Relaxed point defects in Si3N4 (P63/m)

Each is one defect in a periodic cell, named by the atoms that it adds and removes. Nearby atoms may have rearranged, and its site needn't be the most stable one. Unless it was free, the lattice is the bulk crystal's, which may come from another functional.

One interstitial Be atom (BeN96Si72, charge +1, atomic moments summing to 0.5 μB), loosely relaxed in r2SCAN:
169
Lattice="0 13.1734 0 11.4085 6.5867 0 -3.8028 6.5867 -11.6226" pbc="T T T"
N -2.414 8.559 -10.89
N 1.027 11.005 -10.896
N 3.815 10.977 -10.899
Si 5.407 11.646 -10.892
Si -2.203 11.656 -10.894
Si 2.433 12.016 -10.896
N -2.388 13.377 -10.898
N 5.234 13.376 -10.906
N 1.386 15.14 -10.897
Si -0.202 15.846 -10.895
Si 7.416 15.852 -10.877
N -2.776 17.582 -10.895
N 0.007 17.562 -10.895
N 4.827 17.573 -10.901
N 7.612 17.566 -10.899
Si 1.598 18.24 -10.895
Si -1.374 18.605 -10.895
Si 6.226 18.602 -10.895
N 1.421 19.964 -10.895
N 5.185 21.729 -10.895
Si 3.602 22.433 -10.893
N 3.813 15.365 -9.452
N -1.403 6.378 -9.44
Si -1.58 8.103 -9.436
N 0.01 8.781 -9.441
N 2.791 8.762 -9.444
Si 0.22 10.498 -9.442
N -1.366 11.202 -9.444
N 6.241 11.204 -9.441
N 2.408 12.964 -9.445
Si -2.414 14.329 -9.45
Si 5.195 14.327 -9.442
Si 2.222 14.688 -9.443
N -1.008 15.344 -9.441
N 6.598 15.347 -9.439
Si 4.017 17.083 -9.443
N 2.433 17.786 -9.443
N 6.199 19.55 -9.444
Si 1.391 20.913 -9.442
Si 6.02 21.276 -9.444
N 7.612 21.953 -9.443
Si 7.825 23.669 -9.442
Si -1.375 5.426 -7.989
N -2.418 8.552 -7.985
Si 3.597 9.259 -7.991
N 1.026 10.999 -7.989
N 3.811 10.975 -7.99
Si -2.203 11.651 -7.995
Si 5.401 11.653 -7.99
Si 2.431 12.016 -7.99
N -2.391 13.375 -8
N 5.222 13.378 -7.993
N 1.385 15.139 -7.99
Si -0.199 15.841 -7.99
Si 7.408 15.845 -7.985
N 0.005 17.557 -7.981
N 4.824 17.584 -7.991
N 7.614 17.562 -7.988
Si 1.596 18.238 -7.99
Si 6.229 18.601 -7.992
N 1.414 19.962 -7.99
N 5.181 21.725 -7.993
N 8.632 24.164 -7.987
Si 8.984 20.913 -6.56
N -1.402 6.372 -6.532
Si 1.383 7.736 -6.538
Si -1.583 8.1 -6.534
N 0.005 8.782 -6.535
N 2.784 8.759 -6.541
Si 0.223 10.498 -6.537
Si 7.817 10.496 -6.539
N -1.363 11.212 -6.536
N 6.237 11.204 -6.535
N 2.407 12.965 -6.538
Si 5.194 14.33 -6.54
Si 2.23 14.687 -6.543
N -1.008 15.326 -6.53
N 6.596 15.349 -6.536
N 3.814 15.372 -6.539
Si 4.016 17.089 -6.538
N 2.426 17.785 -6.534
N 6.206 19.551 -6.538
Si 6.013 21.274 -6.543
N 7.607 21.952 -6.535
N -0.008 4.356 -5.056
Si 1.59 5.056 -5.082
Si -1.378 5.421 -5.084
N 1.399 6.781 -5.085
N 5.166 8.547 -5.093
Si 3.585 9.261 -5.09
N 1.033 11.001 -5.083
N 3.809 10.974 -5.086
N 8.631 10.979 -5.078
Si 5.393 11.661 -5.089
Si 2.437 12.022 -5.083
N 5.221 13.383 -5.088
N 1.398 15.131 -5.08
N 8.989 15.148 -5.083
Si -0.181 15.811 -5.091
Si 7.402 15.842 -5.085
N 4.826 17.594 -5.084
N 7.612 17.561 -5.077
Si 9.195 18.234 -5.098
Si 6.231 18.604 -5.088
N 8.986 19.967 -5.094
Si 8.854 20.942 -3.684
N 2.434 4.619 -3.632
N 6.227 6.39 -3.629
Si 1.383 7.738 -3.635
Si 5.969 8.107 -3.634
N -0.001 8.78 -3.636
N 2.785 8.759 -3.635
N 7.554 8.82 -3.63
Si 0.245 10.487 -3.63
Si 7.797 10.538 -3.631
N 6.224 11.226 -3.63
N 2.44 12.972 -3.628
N 9.993 12.964 -3.635
Si 5.195 14.325 -3.632
Si 2.243 14.694 -3.626
Si 9.82 14.689 -3.634
N -0.959 15.164 -3.593
N 6.597 15.346 -3.632
N 3.824 15.376 -3.633
Si 4.018 17.091 -3.634
N 10.068 17.836 -3.633
Be -0.582 13.471 -2.875
N -0.001 4.408 -2.192
Si 1.607 5.075 -2.18
Si 6.218 5.431 -2.18
N 1.412 6.793 -2.18
N 5.166 8.549 -2.173
Si 3.582 9.266 -2.176
N 1.062 10.942 -2.174
N 3.806 10.979 -2.174
N 8.634 10.986 -2.185
Si 5.391 11.662 -2.172
Si 2.424 12.022 -2.175
Si 10.021 12.03 -2.179
N 5.223 13.385 -2.174
N 1.423 15.207 -2.172
N 8.991 15.156 -2.181
Si 7.397 15.836 -2.178
N 4.821 17.594 -2.18
N 7.601 17.563 -2.183
Si 9.193 18.172 -2.168
N 9.157 19.965 -2.226
Si -0.168 2.714 -2.144
N 7.621 8.768 -0.752
Si 4.019 3.917 -0.723
N 2.435 4.623 -0.726
N 6.226 6.381 -0.733
Si 1.389 7.739 -0.725
Si 9.011 7.758 -0.71
Si 6.017 8.103 -0.726
N 0.004 8.773 -0.723
N 2.789 8.758 -0.721
N 10.413 8.77 -0.722
Si 0.232 10.483 -0.725
Si 7.819 10.496 -0.729
N 6.237 11.196 -0.728
N 2.397 12.974 -0.725
N 9.993 12.966 -0.726
Si 5.196 14.328 -0.721
Si 2.233 14.7 -0.716
Si 9.822 14.692 -0.724
N 6.597 15.349 -0.724
N 3.821 15.374 -0.72
N 10.044 17.774 -0.727

One interstitial S atom (N48SSi36, charge -2), loosely relaxed in r2SCAN:
85
Lattice="3.8028 -6.5867 5.8113 -7.6057 0 5.8113 -3.8028 -6.5867 -5.8113" pbc="T T T"
N -2.816 -8.748 -2.181
N -6.163 -6.378 -2.174
N -2.445 -4.642 -2.175
N -1.357 -1.995 -0.76
N -1.038 -10.99 -0.738
Si -3.616 -9.264 -0.731
N -5.198 -8.561 -0.737
N -1.434 -6.815 -0.732
N -8.987 -6.738 -0.72
Si -6.216 -5.438 -0.728
Si -1.609 -5.096 -0.725
N -4.812 -4.429 -0.733
Si -0.234 -10.51 0.721
N -7.616 -8.764 0.711
N -2.805 -8.773 0.725
N -0.016 -8.787 0.717
Si -6.02 -8.106 0.722
Si -1.404 -7.757 0.721
Si -8.995 -7.721 0.699
N -6.19 -6.384 0.723
N -2.437 -4.651 0.725
Si -4.01 -3.937 0.716
N -3.762 -2.241 0.66
Si -2.188 -1.53 0.699
Si -2.497 -12.046 2.163
N -3.852 -10.993 2.166
N -1.054 -11.007 2.169
Si -3.622 -9.298 2.18
N -5.17 -8.521 2.168
N -9.034 -6.797 2.175
N -1.435 -6.8 2.17
Si -6.226 -5.444 2.182
Si 1.369 -5.418 2.182
Si -9.203 -5.066 2.18
Si -1.612 -5.072 2.188
N -7.611 -4.41 2.172
N -4.814 -4.436 2.167
N -0.026 -4.387 2.178
Si -7.383 -2.673 2.194
Si 0.199 -2.672 2.174
N -1.395 -1.979 2.173
Si -7.787 -10.543 3.623
Si -0.229 -10.517 3.615
N -7.624 -8.785 3.635
N -2.792 -8.77 3.627
N -0.017 -8.797 3.616
Si -6.02 -8.154 3.639
Si 1.582 -8.12 3.615
Si -8.998 -7.759 3.621
Si -1.39 -7.747 3.622
N -6.209 -6.401 3.634
N 1.298 -6.393 3.621
N -2.452 -4.607 3.633
Si -4.055 -3.87 3.633
N -3.855 -2.169 3.639
Si -2.265 -1.522 3.624
Si -5.332 -1.058 3.57
N -6.057 -10.853 3.702
N -6.475 -2.424 3.655
Si -5.365 -11.587 5.1
N -3.76 -10.955 5.132
Si -3.571 -9.24 5.106
N -5.145 -8.506 5.112
N -1.417 -6.795 5.068
Si -6.226 -5.461 5.09
Si 1.373 -5.438 5.068
Si -1.614 -5.061 5.095
N -7.625 -4.438 5.113
N -4.833 -4.435 5.089
N -0.012 -4.394 5.08
Si -7.38 -2.73 5.076
Si -1.302 -7.749 6.522
N 1.466 -6.394 6.501
N -2.446 -4.581 6.526
Si -4.036 -3.892 6.531
N -6.605 -2.162 6.526
N -6.244 -11.194 6.551
N -2.735 -8.761 6.556
Si -6.02 -8.122 6.551
N -6.208 -6.393 6.559
N -0.986 -6.792 7.902
N -5.239 -8.685 7.987
Si -1.718 -5.164 8.032
N -4.922 -4.268 7.972
S -3.458 -6.497 8.725

One interstitial S atom (N48SSi36, charge +2), relaxed in r2SCAN:
85
Lattice="3.8028 -6.5867 5.8113 -7.6057 0 5.8113 -3.8028 -6.5867 -5.8113" pbc="T T T"
N -2.768 -8.779 -2.185
N -6.215 -6.39 -2.185
N -2.422 -4.596 -2.183
N -1.013 -10.997 -0.722
Si -3.585 -9.262 -0.731
N -5.173 -8.569 -0.728
N -9.008 -6.797 -0.721
N -1.407 -6.784 -0.727
Si -6.224 -5.442 -0.73
Si -1.597 -5.062 -0.729
N -4.828 -4.418 -0.726
N -1.386 -1.976 -0.722
Si -0.207 -10.5 0.737
N -7.61 -8.792 0.738
N -2.776 -8.76 0.719
N 0.002 -8.784 0.734
Si -6.009 -8.116 0.723
Si -8.986 -7.745 0.737
Si -1.381 -7.735 0.723
N -6.199 -6.395 0.719
N -2.434 -4.609 0.721
Si -4.021 -3.915 0.724
N -3.809 -2.192 0.738
Si -2.217 -1.521 0.737
Si -5.347 -11.598 2.149
Si 1.309 -5.428 2.143
Si -7.375 -2.739 2.141
Si -2.403 -12.026 2.179
N -3.772 -10.969 2.169
N -1.008 -11.012 2.179
Si -3.582 -9.247 2.168
N -5.182 -8.58 2.176
N -9.028 -6.795 2.18
N -1.39 -6.787 2.178
Si -6.215 -5.452 2.168
Si -9.209 -5.079 2.18
Si -1.611 -5.067 2.17
N -7.608 -4.42 2.172
N -4.837 -4.399 2.178
N -0.021 -4.374 2.17
Si 0.206 -2.658 2.179
N -1.371 -1.962 2.178
N -6.235 -11.206 3.608
Si -0.22 -10.518 3.636
N -7.604 -8.76 3.632
N -2.793 -8.753 3.625
N -0.03 -8.796 3.635
Si -6.002 -8.099 3.624
Si -8.995 -7.728 3.635
Si -1.4 -7.738 3.626
N -6.184 -6.383 3.624
N 1.433 -6.396 3.6
N -2.432 -4.628 3.626
Si -4.009 -3.931 3.626
N -3.785 -2.214 3.635
N -6.605 -2.132 3.599
Si -2.194 -1.523 3.635
Si -7.828 -10.443 3.666
Si 1.544 -8.164 3.66
Si -5.119 -1.162 3.66
Si -5.379 -11.659 5.101
N -3.802 -10.98 5.071
Si -3.594 -9.265 5.068
N -5.183 -8.57 5.081
N -1.399 -6.792 5.083
Si -6.226 -5.432 5.066
Si 1.385 -5.422 5.099
Si -1.587 -5.069 5.068
N -7.602 -4.386 5.066
N -4.828 -4.407 5.083
N 0.005 -4.398 5.066
Si -7.411 -2.678 5.099
N -6.223 -11.191 6.535
N -2.787 -8.771 6.526
Si -6.028 -8.103 6.513
Si -1.385 -7.755 6.517
N -6.208 -6.38 6.524
N 1.398 -6.385 6.532
N -2.415 -4.613 6.528
Si -3.996 -3.914 6.514
N -6.581 -2.186 6.532
N -5.164 -8.547 8.012
N -1.437 -6.781 8.014
N -4.799 -4.469 8.019
S -3.819 -6.59 8.685

One interstitial S atom (N48SSi36, charge +4), relaxed in r2SCAN:
85
Lattice="3.8028 -6.5867 5.8113 -7.6057 0 5.8113 -3.8028 -6.5867 -5.8113" pbc="T T T"
N -2.761 -8.789 -2.184
N -6.23 -6.392 -2.183
N -2.414 -4.581 -2.182
N -1.008 -10.991 -0.713
Si -3.584 -9.263 -0.729
N -5.173 -8.576 -0.73
N -9.014 -6.8 -0.714
N -1.404 -6.781 -0.725
Si -6.218 -5.445 -0.73
Si -1.6 -5.061 -0.725
N -4.831 -4.413 -0.726
N -1.392 -1.977 -0.713
Si -0.204 -10.502 0.747
N -7.612 -8.794 0.732
N -2.774 -8.764 0.719
N 0.008 -8.781 0.735
Si -6.005 -8.117 0.718
Si -8.992 -7.748 0.743
Si -1.387 -7.732 0.724
N -6.201 -6.397 0.718
N -2.434 -4.603 0.723
Si -4.023 -3.914 0.722
N -3.816 -2.187 0.747
Si -2.221 -1.52 0.746
Si -5.349 -11.582 2.138
Si 1.312 -5.427 2.13
Si -7.364 -2.75 2.132
Si -2.397 -12.028 2.183
N -3.772 -10.974 2.173
N -1.007 -11.013 2.184
Si -3.58 -9.248 2.165
N -5.19 -8.595 2.175
N -9.025 -6.796 2.184
N -1.374 -6.786 2.177
Si -6.212 -5.453 2.163
Si -9.209 -5.081 2.185
Si -1.615 -5.069 2.167
N -7.607 -4.422 2.172
N -4.845 -4.388 2.178
N -0.016 -4.378 2.17
Si 0.203 -2.652 2.183
N -1.374 -1.964 2.182
N -6.267 -11.251 3.616
Si -0.223 -10.518 3.639
N -7.605 -8.757 3.632
N -2.796 -8.752 3.62
N -0.03 -8.792 3.629
Si -6.002 -8.098 3.618
Si -8.999 -7.725 3.641
Si -1.405 -7.738 3.621
N -6.187 -6.383 3.62
N 1.532 -6.394 3.599
N -2.429 -4.627 3.622
Si -4.006 -3.937 3.621
N -3.79 -2.21 3.632
N -6.635 -2.099 3.608
Si -2.189 -1.522 3.637
Si -7.842 -10.43 3.674
Si 1.546 -8.183 3.669
Si -5.12 -1.161 3.673
Si -5.385 -11.671 5.117
N -3.81 -10.983 5.07
Si -3.598 -9.262 5.058
N -5.188 -8.575 5.072
N -1.39 -6.792 5.075
Si -6.22 -5.429 5.061
Si 1.399 -5.415 5.117
Si -1.582 -5.071 5.059
N -7.599 -4.383 5.073
N -4.828 -4.404 5.075
N 0.014 -4.404 5.057
Si -7.422 -2.673 5.12
N -6.22 -11.186 6.544
N -2.794 -8.773 6.517
Si -6.024 -8.092 6.497
Si -1.398 -7.762 6.498
N -6.199 -6.376 6.519
N 1.391 -6.386 6.54
N -2.411 -4.615 6.518
Si -3.986 -3.916 6.495
N -6.58 -2.188 6.54
N -5.136 -8.506 8.002
N -1.532 -6.783 8.013
N -4.771 -4.497 8.008
S -3.815 -6.591 8.694

One interstitial S atom (N48SSi36, charge -1, atomic moments summing to 0.7 μB), loosely relaxed in r2SCAN:
85
Lattice="3.8028 -6.5867 5.8113 -7.6057 0 5.8113 -3.8028 -6.5867 -5.8113" pbc="T T T"
N -2.799 -8.742 -2.192
N -6.173 -6.371 -2.195
N -2.437 -4.655 -2.197
N -1.075 -10.931 -0.742
Si -3.598 -9.243 -0.735
N -5.184 -8.55 -0.742
N -8.929 -6.779 -0.74
N -1.406 -6.796 -0.742
Si -6.207 -5.421 -0.743
Si -1.598 -5.071 -0.741
N -4.814 -4.389 -0.748
N -1.44 -2.158 -0.683
Si -0.219 -10.492 0.702
N -7.597 -8.782 0.713
N -0.01 -8.779 0.691
N -2.79 -8.74 0.713
Si -6.005 -8.105 0.713
Si -8.973 -7.735 0.705
Si -1.381 -7.734 0.711
N -6.167 -6.381 0.707
N -2.451 -4.646 0.715
Si -4.018 -3.912 0.713
N -3.82 -2.197 0.736
Si -2.224 -1.543 0.712
N -0.031 -4.358 2.142
Si -7.405 -2.723 2.147
Si -2.397 -12.017 2.159
Si -5.37 -11.631 2.177
N -3.774 -10.968 2.161
N -1.007 -10.978 2.166
Si -3.57 -9.249 2.172
N -5.162 -8.552 2.162
N -9.011 -6.8 2.16
N -1.412 -6.787 2.163
Si -6.213 -5.45 2.168
Si 1.34 -5.409 2.167
Si -9.209 -5.073 2.157
Si -1.607 -5.068 2.167
N -7.603 -4.435 2.152
N -4.821 -4.419 2.169
Si 0.201 -2.65 2.163
N -1.387 -1.96 2.173
N -6.156 -11.066 3.62
Si -7.818 -10.498 3.618
Si -0.181 -10.456 3.615
N -7.606 -8.775 3.611
N 0.067 -8.753 3.622
N -2.751 -8.75 3.622
Si -6.009 -8.125 3.616
Si 1.749 -8.034 3.62
Si -8.988 -7.74 3.617
Si -1.315 -7.734 3.624
N -6.179 -6.396 3.621
N 1.159 -6.338 3.621
N -2.437 -4.617 3.625
Si -4.022 -3.908 3.624
N -6.526 -2.318 3.621
N -3.804 -2.197 3.625
Si -2.219 -1.51 3.622
Si -5.192 -1.149 3.62
Si -5.375 -11.638 5.065
N -3.781 -10.963 5.082
Si -3.575 -9.244 5.07
N -5.166 -8.551 5.068
N -1.421 -6.786 5.087
Si -6.209 -5.461 5.083
Si 1.343 -5.407 5.073
Si -1.608 -5.065 5.084
N -7.595 -4.436 5.087
N -4.815 -4.424 5.082
N -0.031 -4.362 5.1
Si -7.404 -2.721 5.095
N -6.251 -11.233 6.504
N -2.782 -8.752 6.537
Si -6.016 -8.139 6.528
Si -1.38 -7.73 6.538
N -6.178 -6.399 6.548
N 1.433 -6.386 6.509
N -2.438 -4.618 6.546
Si -4.022 -3.908 6.537
N -6.587 -2.158 6.517
N -5.243 -8.75 7.927
N -1.332 -6.774 7.982
N -4.878 -4.345 7.978
S -3.948 -6.752 9.428

One interstitial S atom (N48SSi36, charge +1, atomic moments summing to 0.7 μB), relaxed in r2SCAN:
85
Lattice="3.8028 -6.5867 5.8113 -7.6057 0 5.8113 -3.8028 -6.5867 -5.8113" pbc="T T T"
N -2.769 -8.789 -2.183
N -6.202 -6.387 -2.172
N -2.425 -4.615 -2.174
N -1.002 -11.039 -0.726
Si -3.589 -9.259 -0.722
N -5.173 -8.558 -0.726
N -9.025 -6.789 -0.727
N -1.415 -6.795 -0.727
Si -6.217 -5.439 -0.72
Si -1.597 -5.07 -0.724
N -4.819 -4.422 -0.721
N -1.368 -1.959 -0.727
Si -0.207 -10.524 0.74
N -7.615 -8.785 0.744
N -2.782 -8.758 0.728
N -0.017 -8.807 0.719
Si -6.003 -8.112 0.731
Si -8.996 -7.735 0.729
Si -1.382 -7.743 0.727
N -6.2 -6.394 0.728
N -2.435 -4.617 0.726
Si -4.019 -3.916 0.727
N -3.798 -2.201 0.73
Si -2.211 -1.519 0.728
Si -2.404 -12.03 2.186
Si -5.329 -11.61 2.185
N -3.754 -10.961 2.184
N -1.002 -11.021 2.186
Si -3.577 -9.246 2.186
N -5.17 -8.557 2.183
N -9.029 -6.799 2.183
N -1.4 -6.789 2.183
Si -6.222 -5.45 2.18
Si 1.216 -5.491 2.182
Si -9.201 -5.075 2.188
Si -1.624 -5.068 2.179
N -7.605 -4.418 2.189
N -4.825 -4.421 2.181
N -0.034 -4.361 2.181
Si -7.387 -2.719 2.185
Si 0.196 -2.649 2.18
N -1.377 -1.955 2.183
N -6.154 -11.114 3.645
Si -0.213 -10.515 3.64
N -7.612 -8.786 3.619
N -2.786 -8.75 3.644
N -0.019 -8.798 3.638
Si -6.003 -8.111 3.633
Si 1.566 -8.139 3.645
Si -8.995 -7.739 3.635
Si -1.384 -7.738 3.643
N -6.203 -6.392 3.636
N 1.3 -6.406 3.641
N -2.43 -4.619 3.64
Si -4.017 -3.925 3.628
N -6.574 -2.191 3.627
N -3.8 -2.209 3.647
Si -2.212 -1.52 3.64
Si -5.169 -1.161 3.641
Si -7.763 -10.484 3.701
Si -5.365 -11.645 5.103
N -3.783 -10.973 5.104
Si -3.584 -9.256 5.097
N -5.174 -8.55 5.096
N -1.419 -6.786 5.1
Si -6.247 -5.445 5.084
Si 1.37 -5.444 5.093
Si -1.571 -5.061 5.081
N -7.61 -4.391 5.087
N -4.818 -4.446 5.092
N 0.014 -4.387 5.08
Si -7.395 -2.678 5.083
N -6.22 -11.202 6.543
Si -6.038 -8.139 6.533
Si -1.367 -7.745 6.541
N -6.306 -6.407 6.537
N 1.406 -6.386 6.541
N -2.36 -4.533 6.538
Si -3.966 -3.898 6.477
N -6.572 -2.201 6.542
N -2.773 -8.77 6.559
N -5.199 -8.606 7.996
N -1.346 -6.775 7.999
S -3.926 -6.265 8.012
N -4.729 -4.605 7.998

One interstitial S atom (N48SSi36, charge +3, atomic moments summing to 0.7 μB), relaxed in r2SCAN:
85
Lattice="3.8028 -6.5867 5.8113 -7.6057 0 5.8113 -3.8028 -6.5867 -5.8113" pbc="T T T"
N -2.758 -8.789 -2.183
N -6.229 -6.394 -2.183
N -2.418 -4.58 -2.181
N -1.007 -10.997 -0.715
Si -3.584 -9.263 -0.731
N -5.174 -8.575 -0.727
N -9.017 -6.799 -0.715
N -1.404 -6.782 -0.725
Si -6.225 -5.443 -0.731
Si -1.597 -5.061 -0.729
N -4.833 -4.413 -0.725
N -1.386 -1.972 -0.715
Si -0.203 -10.497 0.746
N -7.612 -8.795 0.738
N -2.772 -8.764 0.718
N 0.007 -8.783 0.736
Si -6.009 -8.117 0.722
Si -8.988 -7.75 0.744
Si -1.38 -7.735 0.724
N -6.202 -6.396 0.718
N -2.433 -4.604 0.72
Si -4.022 -3.915 0.724
N -3.813 -2.188 0.741
Si -2.22 -1.52 0.745
Si -5.346 -11.587 2.138
Si 1.302 -5.427 2.132
Si -7.366 -2.75 2.133
Si -2.399 -12.026 2.185
N -3.774 -10.972 2.172
N -1.009 -11.011 2.181
Si -3.579 -9.247 2.166
N -5.187 -8.596 2.174
N -9.029 -6.795 2.182
N -1.375 -6.783 2.177
Si -6.216 -5.455 2.166
Si -9.211 -5.082 2.188
Si -1.613 -5.065 2.167
N -7.609 -4.42 2.175
N -4.849 -4.389 2.175
N -0.018 -4.375 2.174
Si 0.204 -2.655 2.186
N -1.372 -1.963 2.181
N -6.266 -11.255 3.611
Si -0.224 -10.518 3.638
N -7.603 -8.758 3.629
N -2.793 -8.753 3.623
N -0.028 -8.793 3.631
Si -6 -8.097 3.616
Si -8.995 -7.723 3.639
Si -1.403 -7.738 3.619
N -6.183 -6.384 3.622
N 1.506 -6.394 3.602
N -2.432 -4.628 3.624
Si -4.008 -3.934 3.618
N -3.788 -2.214 3.63
N -6.631 -2.096 3.604
Si -2.193 -1.525 3.638
Si -7.838 -10.43 3.675
Si 1.543 -8.178 3.669
Si -5.112 -1.163 3.671
Si -5.379 -11.666 5.116
N -3.809 -10.982 5.069
Si -3.599 -9.267 5.059
N -5.187 -8.575 5.073
N -1.392 -6.793 5.075
Si -6.224 -5.428 5.059
Si 1.393 -5.415 5.116
Si -1.582 -5.071 5.06
N -7.6 -4.383 5.067
N -4.828 -4.402 5.076
N 0.011 -4.403 5.062
Si -7.417 -2.679 5.115
N -6.219 -11.187 6.543
N -2.794 -8.768 6.52
Si -6.03 -8.097 6.498
Si -1.391 -7.761 6.501
N -6.197 -6.377 6.519
N 1.393 -6.385 6.54
N -2.416 -4.619 6.52
Si -3.989 -3.912 6.499
N -6.58 -2.191 6.54
N -5.136 -8.501 8.006
N -1.507 -6.783 8.011
N -4.774 -4.504 8.013
S -3.817 -6.586 8.692

One interstitial S atom (N96SSi72), loosely relaxed in r2SCAN:
169
Lattice="0 13.1734 0 11.4085 6.5867 0 -3.8028 6.5867 -11.6226" pbc="T T T"
N -2.426 8.545 -10.904
N 1.006 11.004 -10.895
N 3.77 10.97 -10.864
Si -2.21 11.649 -10.9
Si 5.36 11.622 -10.879
Si 2.405 12.018 -10.892
N -2.388 13.375 -10.897
N 5.213 13.359 -10.908
N 1.366 15.135 -10.893
Si -0.212 15.847 -10.89
Si 7.394 15.835 -10.905
N -2.79 17.601 -10.89
N 0.005 17.558 -10.891
N 4.821 17.583 -10.894
N 7.608 17.554 -10.903
Si 1.596 18.242 -10.893
Si -1.363 18.609 -10.897
Si 6.227 18.597 -10.895
N 1.425 19.966 -10.892
N 5.164 21.704 -10.889
Si 3.586 22.427 -10.893
Si 0.203 10.493 -9.45
Si 5.185 14.313 -9.452
N 6.586 15.337 -9.452
N 7.6 21.956 -9.451
N -1.406 6.374 -9.442
Si -1.593 8.098 -9.446
N -0.003 8.776 -9.443
N 2.779 8.758 -9.436
N -1.38 11.196 -9.447
N 6.221 11.195 -9.43
N 2.386 12.967 -9.44
Si -2.426 14.328 -9.444
Si 2.208 14.689 -9.441
N -1.024 15.348 -9.441
N 3.803 15.359 -9.447
Si 4.013 17.077 -9.444
N 2.428 17.782 -9.441
N 6.203 19.547 -9.442
Si 1.382 20.911 -9.441
Si 6.007 21.27 -9.442
Si 7.808 23.676 -9.429
Si -1.38 5.425 -7.989
N -2.431 8.546 -7.996
Si 3.59 9.259 -7.989
N 1.013 10.998 -7.999
N 3.798 10.975 -7.98
Si 5.39 11.649 -7.981
Si -2.22 11.65 -8.002
Si 2.418 12.015 -7.992
N -2.396 13.377 -7.993
N 5.209 13.372 -7.993
N 1.372 15.139 -7.988
Si -0.213 15.842 -7.985
Si 7.392 15.84 -7.998
N -0.001 17.557 -7.99
N 4.818 17.577 -7.991
N 7.601 17.557 -8.001
Si 1.589 18.236 -7.991
Si 6.221 18.597 -7.992
N 1.406 19.962 -7.986
N 5.174 21.726 -7.99
N 8.622 24.169 -7.984
Si 0.201 10.504 -6.554
N -1.387 11.196 -6.553
N -1.4 6.373 -6.54
Si 1.377 7.741 -6.536
Si -1.598 8.096 -6.541
N -0.006 8.784 -6.532
N 2.778 8.762 -6.535
Si 7.817 10.49 -6.532
N 6.232 11.195 -6.534
N 2.392 12.962 -6.539
Si 5.184 14.324 -6.543
Si 2.21 14.687 -6.536
N -1.019 15.339 -6.533
N 6.584 15.342 -6.548
N 3.8 15.362 -6.539
Si 4.008 17.079 -6.54
N 2.424 17.783 -6.541
N 6.189 19.552 -6.544
Si 8.988 20.901 -6.532
Si 6.011 21.274 -6.539
N 7.606 21.946 -6.537
N 0.003 4.381 -5.082
Si 1.594 5.061 -5.087
Si -1.377 5.425 -5.086
N 1.415 6.789 -5.084
N 5.169 8.549 -5.087
Si 3.592 9.261 -5.088
N 1.013 11.015 -5.093
N 3.808 10.973 -5.086
N 8.625 10.996 -5.083
Si 5.399 11.655 -5.084
Si 2.439 12.023 -5.085
N 5.227 13.378 -5.09
N 1.376 15.133 -5.079
N 8.968 15.118 -5.094
Si -0.212 15.836 -5.077
Si 7.389 15.84 -5.092
N 4.808 17.59 -5.093
N 7.574 17.557 -5.117
Si 9.162 18.211 -5.104
Si 6.208 18.604 -5.092
N 9.017 19.947 -5.077
Si 0.152 10.467 -3.706
N 9.936 17.613 -3.691
N -1.029 2.176 -3.621
N 2.434 4.622 -3.635
N 6.187 6.379 -3.641
Si 1.39 7.73 -3.631
Si 6.011 8.099 -3.637
N 0.007 8.764 -3.625
N 2.773 8.781 -3.627
N 7.593 8.791 -3.647
Si 7.815 10.501 -3.632
N 6.231 11.204 -3.631
N 2.51 12.987 -3.646
N 10.004 12.962 -3.636
Si 5.197 14.33 -3.636
Si 2.237 14.717 -3.632
Si 9.803 14.684 -3.634
N 3.826 15.382 -3.636
N 6.595 15.351 -3.632
Si 4.023 17.097 -3.631
Si 8.962 20.915 -3.631
Si -0.203 2.691 -2.18
N -0.002 4.401 -2.181
Si 1.596 5.058 -2.181
Si 6.259 5.431 -2.181
N 1.427 6.786 -2.18
N 8.862 6.802 -2.181
N 5.179 8.545 -2.179
Si 3.606 9.248 -2.178
N 3.81 10.963 -2.178
N 8.62 11.001 -2.178
N 0.92 11.13 -2.179
Si 5.407 11.657 -2.178
Si 10.023 12.021 -2.179
Si 2.51 12.077 -2.179
S 0.043 12.759 -2.171
N 5.22 13.379 -2.18
N 8.972 15.111 -2.181
N 1.431 15.236 -2.18
Si 7.409 15.866 -2.181
N 4.836 17.597 -2.182
N 7.636 17.574 -2.181
Si 9.272 18.255 -2.179
Si 4.023 3.924 -0.733
N 2.434 4.623 -0.728
N 6.187 6.379 -0.72
Si 1.391 7.729 -0.728
Si 8.962 7.741 -0.73
Si 6.011 8.099 -0.721
N 0.008 8.763 -0.735
N 2.773 8.78 -0.73
N 7.593 8.791 -0.712
N 10.379 8.763 -0.74
Si 0.152 10.466 -0.654
Si 7.814 10.501 -0.724
N 6.23 11.204 -0.724
N 2.514 12.987 -0.713
N 10.003 12.962 -0.723
Si 5.197 14.33 -0.725
Si 2.238 14.717 -0.728
Si 9.804 14.685 -0.726
N 3.826 15.383 -0.724
N 6.595 15.351 -0.73
N 9.933 17.606 -0.668
